Relaxed structures from a DFT study of interstitial H in amorphous In-Ga-Zn oxide (In:Ga:Zn = 2:3:1)

They can include metastable forms and reference structures, such as a clean host or a free molecule. Learned potentials proposed many of the starting structures, and made any amorphous part.

A periodic cell (Ga36HIn24O102Zn12, charge +1), relaxed in r2SCAN:
175
Lattice="13.0351 0 0 0 13.0351 0 0 0 13.0351" pbc="T T T"
Ga 1.745 1 0
Ga 8.528 4.312 0.104
O 4.271 7.367 0.136
O 11.266 6.779 0.176
Ga 5.479 3.341 0.349
O 3.542 0.869 0.461
O 6.755 4.646 0.544
Ga 3.591 5.658 0.542
Ga 0.092 6.094 0.543
O 5.092 10.195 0.623
O 8.456 10.286 0.885
O 8.434 0.081 0.964
O 12.531 4.285 1.035
In 6.742 11.592 1.034
O 11.946 9.714 1.109
In 0.609 11.041 1.208
O 8.043 7.531 1.257
O 1.92 5.563 1.36
Zn 9.765 6.624 1.388
Ga 12.091 1.147 1.452
O 0.828 1.667 1.479
O 9.543 4.733 1.547
Ga 4.476 8.709 1.522
In 10.046 11.625 1.637
O 11.946 12.405 1.79
In 6.501 6.234 2.029
O 5.405 2.636 2.058
O 4.531 5.535 2.125
O 5.794 0.005 2.177
Ga 4.272 1.142 2.16
Zn 7.25 1.331 2.189
In 1.219 3.616 2.15
O 12.896 6.838 2.521
O 2.92 8.709 2.485
O 11.097 2.161 2.628
O 5.868 8.212 2.632
In 11.154 4.261 2.749
In 11.692 8.532 2.829
In 8.265 9.112 2.82
In 1.871 7.046 3.028
O 2.871 2.834 3.116
O 7.234 10.935 3.142
O 1.38 11.479 3.074
O 9.88 7.501 3.184
O 10.175 10.173 3.231
Zn 4.408 4.03 3.274
O 8.222 2.39 3.412
O 9.533 12.857 3.483
O 3.709 0.382 3.741
O 7.337 5.524 3.737
Ga 9.823 1.578 3.804
O 12.998 4.038 3.789
Zn 5.278 12.165 4.015
In 2.609 10.109 4.101
O 12.627 9.633 4.279
Ga 8.164 12.014 4.323
Zn 7.229 3.692 4.446
Zn 5.681 8.845 4.513
O 4.586 10.43 4.458
Ga 2.655 1.631 4.572
O 10.233 4.911 4.592
O 2.324 5.679 4.553
Ga 0.603 12.298 4.583
O 0.896 1.086 4.71
In 8.811 6.509 4.709
O 5.347 3.784 4.879
O 7.732 8.617 4.874
Ga 11.004 10.659 4.913
O 6.787 12.982 5.032
Ga 0.616 5.166 5.065
O 2.032 8.32 5.112
O 11.893 12.283 5.182
O 10.633 2.096 5.457
O 9.164 11.085 5.595
Zn 12.846 2.307 5.744
O 1.827 11.353 5.718
O 5.261 7.388 5.763
O 12.796 6.584 5.907
Ga 9.918 3.766 6.004
In 3.269 6.931 6.13
In 0.114 8.718 6.085
O 2.994 2.343 6.211
O 8.113 3.712 6.23
Ga 4.371 3.567 6.343
Ga 8.053 9.788 6.293
O 0.411 4.004 6.472
Zn 11.101 0.372 6.583
O 11.375 9.801 6.551
O 8.273 6.742 6.738
O 6.528 10.743 6.724
Ga 6.339 12.644 6.801
O 4.513 12.851 6.793
Ga 3.129 11.616 6.984
O 3.453 5.006 7.127
Ga 6.407 7.022 7.149
O 10.801 4.573 7.45
Ga 12.132 5.895 7.497
O 12.319 1.575 7.58
O 7.173 0.857 7.842
O 5.154 2.806 7.808
O 3.666 10.019 7.79
Ga 9.44 7.51 7.94
O 8.885 9.317 7.897
Zn 10.344 10.762 7.86
O 9.974 12.633 7.916
In 7.203 3.136 7.989
In 1.766 4.063 8.044
O 0.867 8.696 8.014
O 11.231 7.419 8.052
O 6.02 5.616 8.249
O 3.438 7.31 8.224
Ga 5.467 10.121 8.186
In 3.815 1.294 8.309
O 6.266 8.473 8.355
O 2.556 12.63 8.416
Ga 8.748 0.614 8.74
O 9.212 2.382 8.693
O 0.302 5.408 8.83
O 1.943 2.201 8.859
In 11.082 3.135 8.909
Ga 2.546 8.781 8.94
Ga 0.406 1.249 9.041
Ga 4.22 5.744 8.961
O 5.915 11.606 9.163
In 12.397 9.003 9.38
O 8.771 7.039 9.598
O 11.187 10.65 9.619
Zn 7.634 8.809 9.66
O 2.936 4.58 9.788
O 7.077 3.77 9.952
Ga 2.199 11.893 10.034
O 0.507 12.707 9.951
O 1.84 10.121 10.078
O 12.384 2.268 10.174
In 7.08 5.797 10.364
Ga 0.694 6.278 10.444
O 4.109 1.739 10.494
O 1.949 7.636 10.506
O 8.162 0.343 10.551
O 4.972 6.153 10.637
O 12.159 7.33 10.611
Ga 6.94 11.864 10.617
O 10.825 4.372 10.785
O 4.301 9.374 10.897
O 7.969 10.328 10.863
Ga 3.089 3.224 11.043
Zn 9.875 10.493 11.02
Zn 7.282 2.285 11.062
H 10.028 3.917 11.139
In 10.317 6.515 11.112
O 6.793 7.857 11.335
Ga 4.924 7.783 11.438
In 12.336 11.9 11.356
O 3.436 12.217 11.36
O 12.788 9.818 11.543
O 10.096 8.681 11.832
Ga 1.521 8.993 11.771
Ga 4.657 0.613 11.912
O 1.613 2.465 11.921
O 0.533 5.179 11.873
O 8.599 5.704 11.922
In 12.597 3.305 12.004
O 5.931 12.202 12.12
O 8.845 2.784 12.18
Ga 3.953 10.636 12.214
O 10.453 11.969 12.2
In 9.542 0.849 12.39
O 6.009 1.872 12.44
O 3.929 4.086 12.625
In 8.132 8.73 12.587
Ga 11.904 8.536 12.654
O 0.798 12.494 12.736
O 11.492 1.626 12.794
O 0.639 7.807 12.987
O 2.319 10.092 13.029

A periodic cell (Ga36HIn24O102Zn12, charge +1), relaxed in HSE06:
175
Lattice="13.0351 0 0 0 13.0351 0 0 0 13.0351" pbc="T T T"
Ga 1.74 1.008 0.002
O 2.282 10.092 -0.001
Ga 8.531 4.308 0.107
O 11.254 6.788 0.173
O 4.27 7.366 0.151
O 3.539 0.865 0.45
Ga 5.48 3.352 0.354
Ga 0.082 6.097 0.544
O 6.77 4.635 0.572
Ga 3.594 5.658 0.555
O 5.058 10.218 0.652
O 8.456 10.303 0.876
O 8.458 0.083 0.956
O 12.533 4.292 1.038
In 6.738 11.582 1.027
O 11.985 9.701 1.101
In 0.592 11.058 1.217
O 8.047 7.553 1.269
Ga 12.082 1.162 1.444
O 1.925 5.564 1.364
Zn 9.761 6.625 1.4
O 0.817 1.686 1.469
O 9.565 4.733 1.533
Ga 4.465 8.71 1.533
In 10.008 11.665 1.677
O 11.91 12.418 1.754
O 5.389 2.621 2.046
In 6.506 6.237 2.036
Ga 4.298 1.112 2.128
O 4.557 5.509 2.113
Zn 7.273 1.322 2.199
In 1.206 3.629 2.157
O 5.82 13.032 2.172
O 12.906 6.869 2.489
O 2.916 8.693 2.504
O 11.094 2.16 2.638
O 5.855 8.195 2.622
In 11.15 4.25 2.75
In 11.698 8.542 2.814
In 8.291 9.119 2.822
In 1.859 7.042 3.02
O 2.839 2.871 3.14
O 7.26 10.928 3.126
O 1.353 11.452 3.087
O 9.895 7.513 3.191
O 10.185 10.183 3.216
Zn 4.411 4.01 3.273
O 8.223 2.391 3.428
O 9.509 12.871 3.499
O 3.707 0.391 3.704
O 7.363 5.535 3.726
Ga 9.823 1.585 3.82
O 12.993 4.091 3.771
Zn 5.261 12.166 4.018
In 2.601 10.098 4.11
O 12.61 9.601 4.287
Ga 8.154 12.001 4.331
O 4.577 10.419 4.416
Zn 7.238 3.708 4.465
Zn 5.681 8.836 4.495
Ga 2.663 1.634 4.551
O 10.222 4.905 4.59
O 2.31 5.717 4.559
Ga 0.611 12.294 4.6
O 0.913 1.075 4.724
In 8.822 6.514 4.702
O 5.353 3.812 4.884
O 7.735 8.618 4.858
Ga 11.011 10.644 4.913
O 6.776 12.959 5.035
Ga 0.623 5.161 5.079
O 2.029 8.336 5.143
O 11.901 12.265 5.185
O 10.623 2.086 5.467
O 9.162 11.063 5.58
O 1.849 11.363 5.714
Zn 12.905 2.273 5.819
O 5.25 7.4 5.772
O 12.801 6.57 5.929
Ga 9.929 3.759 6.003
In 3.269 6.935 6.129
In 0.102 8.698 6.086
O 3.039 2.315 6.19
O 8.128 3.705 6.249
Ga 4.377 3.573 6.344
Ga 8.047 9.779 6.287
O 0.461 3.989 6.472
O 11.371 9.783 6.544
Zn 11.09 0.366 6.581
O 8.266 6.752 6.721
O 6.527 10.736 6.72
Ga 6.337 12.634 6.805
O 4.517 12.838 6.811
Ga 3.125 11.617 7
O 3.449 5.006 7.122
Ga 6.401 7.03 7.148
O 10.834 4.539 7.448
Ga 12.124 5.893 7.511
O 12.315 1.546 7.599
O 7.189 0.841 7.831
O 5.168 2.794 7.794
O 3.665 10.026 7.803
Ga 9.418 7.506 7.941
O 8.875 9.307 7.886
Zn 10.341 10.745 7.852
O 9.959 12.614 7.901
In 7.213 3.091 7.98
O 11.206 7.405 8.045
O 0.838 8.73 8.017
In 1.774 4.098 8.07
O 3.41 7.31 8.218
Ga 5.466 10.122 8.181
In 3.8 1.31 8.281
O 6.005 5.642 8.255
O 6.267 8.48 8.352
O 2.563 12.64 8.423
Ga 8.753 0.592 8.743
O 9.221 2.355 8.701
O 1.938 2.213 8.81
O 0.308 5.426 8.833
In 11.065 3.128 8.93
Ga 2.516 8.784 8.927
Ga 4.22 5.767 8.968
Ga 0.415 1.26 9.052
O 5.939 11.586 9.166
In 12.36 8.974 9.368
O 8.76 7.031 9.599
O 11.187 10.625 9.603
Zn 7.622 8.805 9.674
O 2.964 4.574 9.791
O 7.104 3.771 9.92
Ga 2.22 11.901 10.038
O 0.53 12.726 9.974
O 1.872 10.132 10.089
O 12.408 2.309 10.165
In 7.078 5.79 10.345
O 8.165 0.336 10.545
O 4.087 1.727 10.483
Ga 0.663 6.291 10.459
O 1.911 7.648 10.482
O 4.99 6.17 10.636
O 12.12 7.318 10.597
Ga 6.947 11.859 10.625
O 10.806 4.374 10.783
O 4.306 9.364 10.948
O 7.975 10.327 10.867
Zn 9.881 10.502 11.018
Zn 7.288 2.297 11.058
Ga 3.106 3.226 11.052
H 10.016 3.924 11.142
In 10.296 6.512 11.129
In 12.361 11.88 11.344
O 6.809 7.86 11.36
O 3.447 12.207 11.374
Ga 4.946 7.783 11.468
O 12.78 9.807 11.515
O 10.094 8.684 11.836
Ga 1.511 9 11.755
Ga 4.658 0.612 11.902
O 1.621 2.47 11.92
O 0.514 5.178 11.872
O 8.585 5.687 11.912
In 12.607 3.309 12.009
O 10.477 12.008 12.133
O 5.955 12.224 12.127
O 8.838 2.774 12.192
Ga 3.919 10.624 12.24
In 9.555 0.85 12.381
O 5.986 1.901 12.411
O 3.939 4.099 12.622
Ga 11.906 8.533 12.645
In 8.146 8.74 12.596
O 11.481 1.662 12.798
O 0.786 12.504 12.752
O 0.628 7.787 12.939

A periodic cell (Ga36HIn24O102Zn12, charge -1), relaxed in r2SCAN:
175
Lattice="13.0351 0 0 0 13.0351 0 0 0 13.0351" pbc="T T T"
O 0.66 7.911 0.032
Ga 1.682 1.056 0.072
Ga 8.57 4.339 0.17
O 11.289 6.863 0.232
Ga 5.54 3.373 0.337
O 5.581 9.908 0.261
O 3.509 0.876 0.405
O 6.741 4.739 0.507
Ga 3.568 5.66 0.528
Ga 0.093 6.179 0.621
O 8.492 0.046 0.79
O 8.526 10.262 0.926
In 6.837 11.557 0.952
O 12.518 4.349 1.058
Ga 4.317 8.794 1.205
O 11.681 9.689 1.249
In 0.275 11.097 1.217
O 8.023 7.572 1.33
O 1.918 5.61 1.375
Zn 9.744 6.656 1.394
Ga 12.027 1.261 1.468
O 0.786 1.676 1.571
O 9.567 4.776 1.632
In 9.989 11.615 1.689
O 11.825 12.509 1.772
Zn 7.403 1.323 1.919
Ga 4.378 1.127 2.028
O 5.481 2.631 2.019
In 6.407 6.312 2.014
O 5.876 13.018 2.033
In 1.213 3.662 2.108
O 4.479 5.513 2.12
O 2.868 8.709 2.395
O 5.646 8.241 2.503
O 12.919 6.879 2.561
O 11.001 2.182 2.673
O 2.918 2.768 2.88
In 11.168 4.261 2.854
In 11.596 8.46 2.919
In 8.255 9.081 2.914
In 1.908 7.03 3.084
O 7.213 10.921 3.136
O 1.193 11.32 3.058
Zn 4.409 3.989 3.24
O 8.113 2.377 3.326
O 9.821 7.399 3.297
O 10.096 10.149 3.375
O 9.419 12.856 3.44
O 3.758 0.273 3.541
O 7.218 5.49 3.701
Ga 9.689 1.584 3.829
O 0.033 4.087 3.773
Zn 5.362 12.093 3.881
In 2.617 10.095 4.006
Ga 2.62 1.499 4.241
Zn 7.1 3.617 4.392
Zn 5.583 8.774 4.41
O 12.463 9.508 4.435
O 4.566 10.426 4.44
Ga 8.175 11.934 4.371
O 0.906 0.947 4.582
O 2.34 5.63 4.602
Ga 0.517 12.196 4.6
O 10.243 4.714 4.747
In 8.79 6.224 4.731
O 5.218 3.716 4.907
O 7.576 8.635 4.91
O 6.766 12.878 5.05
O 2.068 8.283 5.057
Ga 10.956 10.553 5.093
Ga 0.653 5.067 5.159
O 11.814 12.185 5.172
O 10.24 1.905 5.555
O 5.192 7.338 5.727
O 9.131 11.004 5.709
O 1.798 11.249 5.683
O 2.739 2.366 5.842
O 12.811 6.522 5.946
In 0.213 8.633 6.099
Zn 0.717 2.087 6.209
O 7.977 3.879 6.155
In 3.231 6.874 6.188
Ga 4.103 3.508 6.296
Ga 9.806 3.569 6.252
Ga 7.935 9.726 6.373
Zn 11.081 0.411 6.531
O 0.38 4.015 6.644
O 8.245 6.744 6.704
Ga 6.246 12.594 6.802
O 4.416 12.834 6.765
O 11.523 9.843 6.863
O 6.467 10.715 6.87
Ga 3.081 11.537 6.973
Ga 6.37 6.96 7.082
O 3.281 4.933 7.202
O 12.616 1.12 7.41
Ga 12.109 5.74 7.501
O 10.742 4.501 7.613
O 4.964 2.759 7.74
O 7.017 0.886 7.803
O 3.625 9.954 7.804
In 6.983 3.298 7.883
Ga 9.397 7.435 7.942
O 8.914 9.28 7.936
O 11.186 7.305 8.036
O 0.955 8.651 8.021
Zn 10.262 10.857 7.987
O 9.927 12.701 7.951
O 5.972 5.457 8.064
O 9.127 2.505 8.243
O 3.471 7.262 8.268
O 6.32 8.407 8.3
In 3.824 1.16 8.395
In 1.575 4.136 8.382
Ga 5.391 10.027 8.354
O 2.508 12.52 8.427
O 1.965 2.134 8.505
Ga 8.657 0.754 8.61
Ga 4.229 5.629 8.897
O 0.338 5.719 8.89
Ga 0.385 1.325 9.016
Ga 2.582 8.76 9.031
In 12.219 8.961 9.004
O 5.765 11.625 9.202
In 10.667 3.27 9.395
O 8.797 6.972 9.621
Zn 7.662 8.772 9.66
O 11.286 10.643 9.75
O 12.686 2.827 9.812
O 7.207 3.749 9.924
O 2.965 4.545 9.896
Ga 2.143 11.882 10.077
O 0.583 12.934 10.14
O 1.761 10.111 10.172
O 8.038 0.433 10.421
H 10.305 1.598 10.463
O 3.974 1.706 10.495
In 7.185 5.749 10.486
O 5.082 6.066 10.515
Ga 0.671 6.508 10.544
O 4.531 9.32 10.477
Ga 6.957 11.928 10.515
O 2.108 7.675 10.633
O 12.197 7.672 10.697
O 7.96 10.374 10.799
O 10.938 4.553 10.982
Zn 7.265 2.272 11.094
Zn 9.869 10.499 11.095
Ga 3.098 3.23 11.166
In 10.385 6.553 11.189
Ga 4.924 7.711 11.276
O 6.81 7.828 11.295
O 3.492 12.133 11.283
In 12.362 11.952 11.364
Ga 4.583 0.58 11.881
In 12.576 3.494 11.939
O 0.592 5.351 11.93
O 10.036 8.703 11.891
Ga 1.642 9.066 11.898
Ga 4.399 10.599 11.889
O 1.569 2.543 11.998
O 8.636 5.778 12.044
O 5.889 12.159 12.04
O 13.019 10.125 12.148
In 9.676 0.942 12.194
O 10.485 12.001 12.18
O 5.883 1.881 12.366
O 8.538 2.655 12.566
In 8.008 8.761 12.641
O 3.947 4.08 12.656
Ga 11.907 8.631 12.693
O 11.6 1.736 12.764
O 0.869 12.5 12.815
O 3.033 9.771 12.91
O 4.305 7.276 13.009

A periodic cell (Ga36HIn24O102Zn12, charge -1), relaxed in HSE06:
175
Lattice="13.0351 0 0 0 13.0351 0 0 0 13.0351" pbc="T T T"
Ga 1.676 1.065 0.066
Ga 8.56 4.331 0.182
O 11.282 6.867 0.233
Ga 5.526 3.385 0.323
O 5.519 9.958 0.31
O 3.502 0.866 0.393
O 6.74 4.737 0.519
Ga 3.565 5.659 0.525
Ga 0.087 6.173 0.613
O 8.507 0.038 0.793
O 8.53 10.276 0.912
In 6.832 11.548 0.946
O 12.512 4.358 1.064
Ga 4.291 8.792 1.213
O 11.726 9.683 1.249
In 0.258 11.124 1.227
O 1.919 5.609 1.375
Zn 9.744 6.651 1.409
O 8.029 7.59 1.352
Ga 12.024 1.273 1.478
O 0.779 1.697 1.558
O 9.57 4.774 1.63
In 9.961 11.65 1.718
O 11.799 12.522 1.761
Zn 7.423 1.316 1.926
Ga 4.399 1.094 1.995
O 5.449 2.621 1.991
In 6.407 6.314 2.021
O 5.899 13.011 2.032
In 1.191 3.676 2.119
O 4.497 5.492 2.095
O 2.848 8.705 2.408
O 12.928 6.903 2.543
O 5.613 8.209 2.489
O 11.008 2.182 2.702
O 2.873 2.811 2.921
In 11.152 4.253 2.855
In 11.618 8.473 2.91
In 8.296 9.098 2.913
In 1.895 7.032 3.074
O 7.241 10.912 3.125
O 1.176 11.309 3.068
Zn 4.408 3.97 3.218
O 8.116 2.38 3.335
O 9.849 7.421 3.297
O 10.117 10.169 3.356
O 3.764 0.295 3.518
O 9.402 12.87 3.462
O 7.245 5.512 3.696
Ga 9.687 1.592 3.849
O 0.008 4.131 3.763
Zn 5.347 12.1 3.891
In 2.603 10.087 4.013
Ga 2.637 1.513 4.244
Zn 7.12 3.642 4.408
Zn 5.594 8.776 4.381
O 12.451 9.485 4.449
O 4.555 10.418 4.387
Ga 8.165 11.928 4.378
O 0.932 0.949 4.59
O 2.317 5.665 4.6
Ga 0.532 12.205 4.612
O 10.217 4.734 4.738
In 8.798 6.268 4.72
O 5.228 3.726 4.885
O 7.597 8.632 4.887
O 2.059 8.294 5.075
Ga 10.968 10.555 5.094
O 6.755 12.853 5.06
Ga 0.644 5.077 5.159
O 11.831 12.18 5.182
O 10.245 1.921 5.566
O 5.197 7.36 5.732
O 9.134 10.986 5.691
O 1.823 11.265 5.677
O 2.797 2.319 5.877
O 12.802 6.509 5.972
In 0.198 8.611 6.103
Zn 0.75 2.071 6.228
Ga 9.809 3.589 6.24
O 7.979 3.861 6.185
In 3.246 6.883 6.166
Ga 4.142 3.505 6.284
Ga 7.941 9.717 6.361
Zn 11.096 0.423 6.543
O 0.427 3.999 6.624
O 8.244 6.754 6.693
O 6.461 10.692 6.842
Ga 6.248 12.578 6.821
O 4.424 12.825 6.789
O 11.513 9.824 6.856
Ga 3.081 11.544 6.986
Ga 6.371 6.961 7.082
O 3.315 4.94 7.163
O 12.65 1.094 7.416
Ga 12.1 5.736 7.523
O 10.764 4.469 7.609
O 4.986 2.749 7.731
O 7.042 0.873 7.789
O 3.62 9.961 7.817
In 6.998 3.274 7.905
O 8.903 9.274 7.927
O 9.926 12.696 7.942
O 5.968 5.461 8.05
O 11.163 7.29 8.036
Ga 9.377 7.437 7.951
O 0.923 8.653 8.021
Zn 10.268 10.852 7.983
O 3.448 7.257 8.247
O 9.116 2.496 8.289
In 1.641 4.175 8.325
O 6.315 8.4 8.31
Ga 5.394 10.019 8.333
In 3.793 1.191 8.367
O 2.508 12.541 8.424
O 1.942 2.171 8.541
Ga 8.662 0.739 8.624
O 0.337 5.675 8.895
Ga 4.253 5.655 8.895
Ga 0.376 1.325 9.035
Ga 2.554 8.75 9.014
In 12.192 8.936 8.999
O 5.807 11.599 9.177
In 10.646 3.273 9.409
O 8.788 6.97 9.631
Zn 7.646 8.77 9.679
O 11.283 10.616 9.737
O 12.602 2.743 9.874
O 7.202 3.761 9.933
O 3.003 4.545 9.865
Ga 2.158 11.88 10.065
O 0.591 12.913 10.136
O 1.788 10.112 10.162
O 8.02 0.418 10.415
H 10.243 1.59 10.493
O 3.96 1.697 10.474
In 7.196 5.749 10.502
O 5.114 6.104 10.502
Ga 0.651 6.493 10.544
O 4.555 9.325 10.518
Ga 6.953 11.912 10.521
O 2.071 7.673 10.604
O 12.176 7.643 10.673
O 7.969 10.369 10.807
O 10.938 4.56 10.971
Zn 7.277 2.263 11.096
Ga 3.097 3.228 11.144
Zn 9.875 10.514 11.1
In 10.386 6.544 11.205
Ga 4.955 7.726 11.305
O 6.835 7.832 11.343
In 12.378 11.929 11.348
O 3.493 12.13 11.283
Ga 4.58 0.582 11.862
In 12.565 3.488 11.94
O 0.576 5.333 11.925
O 10.058 8.707 11.893
Ga 1.633 9.058 11.878
Ga 4.369 10.596 11.914
O 1.573 2.542 11.983
O 5.892 12.167 12.037
O 8.641 5.764 12.05
O 13.019 10.115 12.129
O 10.509 12.027 12.144
In 9.689 0.951 12.205
O 5.857 1.904 12.337
O 8.521 2.642 12.596
O 3.944 4.096 12.629
Ga 11.917 8.629 12.695
In 8.065 8.75 12.653
O 11.574 1.775 12.798
O 0.845 12.512 12.829
O 2.999 9.759 12.911
O 4.286 7.282 13.009
O 0.649 7.886 13.024

A periodic cell (Ga36HIn24O102Zn12, charge +1), relaxed in r2SCAN:
175
Lattice="13.0351 0 0 0 13.0351 0 0 0 13.0351" pbc="T T T"
Ga 1.69 1.041 0.072
Ga 8.551 4.37 0.07
O 0.724 7.875 0.054
O 11.347 6.831 0.233
O 5.599 9.904 0.276
Ga 5.491 3.328 0.399
O 3.504 0.856 0.476
O 6.769 4.631 0.533
Ga 3.577 5.613 0.476
Ga 0.153 6.135 0.588
O 8.393 0.1 0.946
O 8.543 10.3 0.94
O 12.549 4.325 1.062
In 6.794 11.533 1.067
Ga 4.315 8.791 1.19
In 0.301 11.112 1.243
Zn 9.755 6.656 1.339
O 8.023 7.576 1.313
O 11.768 9.67 1.266
Ga 11.99 1.257 1.414
O 1.952 5.564 1.386
O 0.749 1.708 1.516
O 9.575 4.748 1.511
In 10.006 11.633 1.746
O 11.84 12.52 1.804
O 4.544 5.394 2.035
In 6.422 6.299 1.989
O 5.437 2.555 2.071
Ga 4.283 1.078 2.167
Zn 7.258 1.277 2.208
In 1.223 3.634 2.185
O 5.785 12.956 2.178
O 2.84 8.784 2.351
O 5.592 8.189 2.507
O 12.96 6.806 2.608
O 11.033 2.21 2.652
In 11.165 4.298 2.768
In 11.7 8.449 2.933
In 8.358 9.113 2.875
In 1.959 7.075 3.027
O 1.275 11.451 3.047
O 2.883 2.802 3.12
O 9.888 7.445 3.195
O 7.277 10.907 3.196
Zn 4.428 3.99 3.293
O 8.187 2.36 3.441
O 10.178 10.173 3.377
O 9.475 12.866 3.533
O 7.284 5.527 3.684
O 3.729 0.335 3.756
O 13.013 4.005 3.846
Ga 9.801 1.587 3.853
In 2.646 10.146 3.984
Zn 5.325 12.157 4.11
Zn 7.229 3.704 4.419
Zn 5.645 8.786 4.386
O 12.577 9.585 4.383
Ga 8.197 11.948 4.437
O 4.596 10.418 4.467
Ga 2.671 1.594 4.563
O 10.239 4.881 4.616
O 2.375 5.674 4.553
Ga 0.593 12.284 4.606
O 0.921 1.067 4.69
In 8.785 6.443 4.68
O 5.351 3.729 4.911
O 7.705 8.569 4.871
Ga 0.652 5.202 5.05
O 2.139 8.326 5.041
Ga 11.035 10.597 5.07
O 11.883 12.246 5.18
O 6.819 12.88 5.18
O 10.637 2.076 5.486
O 5.296 7.342 5.727
O 9.191 10.994 5.718
O 1.843 11.285 5.68
Zn 12.916 2.338 5.753
O 12.848 6.624 5.897
Ga 9.958 3.735 6.056
In 3.313 6.931 6.137
In 0.295 8.739 6.086
O 3.036 2.295 6.222
O 8.131 3.737 6.2
Ga 8.008 9.699 6.347
Ga 4.398 3.555 6.394
O 0.41 4.09 6.521
Zn 11.162 0.362 6.604
O 8.314 6.705 6.716
O 11.586 9.865 6.808
O 6.499 10.628 6.822
O 4.515 12.789 6.792
Ga 3.146 11.522 6.965
Ga 6.34 12.521 6.969
O 3.455 4.977 7.143
Ga 6.442 6.957 7.107
O 12.554 1.386 7.42
O 10.812 4.591 7.486
Ga 12.217 5.835 7.464
O 3.68 9.973 7.835
O 7.183 0.841 7.906
O 5.143 2.781 7.915
In 7.236 3.108 7.931
Ga 9.48 7.436 7.924
O 8.965 9.263 7.918
O 1.001 8.624 8.016
Zn 10.325 10.792 7.983
O 10.03 12.651 7.952
In 3.672 1.26 8.148
In 1.74 4.114 8.123
O 11.268 7.338 8.062
O 6.08 5.498 8.165
O 3.515 7.286 8.233
O 6.368 8.372 8.345
Ga 5.454 9.988 8.367
O 2.5 12.562 8.362
O 9.229 2.418 8.583
Ga 8.8 0.641 8.759
O 1.928 2.234 8.932
O 0.378 5.554 8.87
Ga 4.277 5.694 8.907
Ga 0.324 1.318 9.035
Ga 2.623 8.758 9.027
In 12.322 8.965 9.076
O 5.987 11.602 9.136
In 10.811 3.48 9.258
O 8.857 6.987 9.594
Zn 7.733 8.769 9.66
O 2.979 4.579 9.8
O 11.294 10.608 9.768
O 7.217 3.715 10.008
Ga 2.167 11.889 10.021
O 0.551 12.826 10.038
O 12.283 2.365 10.104
O 1.817 10.11 10.152
In 7.184 5.815 10.361
O 8.355 0.171 10.521
O 4.107 1.798 10.486
Ga 0.724 6.415 10.511
O 4.587 9.341 10.469
Zn 5.801 2.695 10.554
O 5.076 6.058 10.557
O 2.121 7.649 10.607
Ga 7.045 11.873 10.578
O 12.275 7.618 10.701
O 11.044 4.649 10.905
O 7.997 10.294 10.88
Ga 2.931 3.246 11.061
Zn 9.911 10.481 11.148
In 10.403 6.603 11.188
O 3.519 12.18 11.245
H 8.251 2.998 11.252
Ga 4.952 7.724 11.295
O 6.829 7.819 11.289
In 12.368 11.938 11.37
O 1.516 2.475 11.947
O 0.658 5.262 11.914
O 10.081 8.686 11.942
Ga 1.665 9.039 11.882
Ga 4.417 10.614 11.877
Ga 4.604 0.561 11.958
In 12.5 3.445 11.983
O 8.62 5.786 11.954
O 8.745 2.814 12.09
O 0.015 10.093 12.123
O 5.914 12.147 12.058
O 10.497 11.994 12.244
In 9.45 0.822 12.308
O 5.927 1.901 12.346
O 3.925 4.026 12.59
In 8.003 8.792 12.64
Ga 11.969 8.606 12.72
O 11.363 1.73 12.775
O 0.851 12.504 12.809
O 3.059 9.774 12.873
O 4.298 7.262 13.01
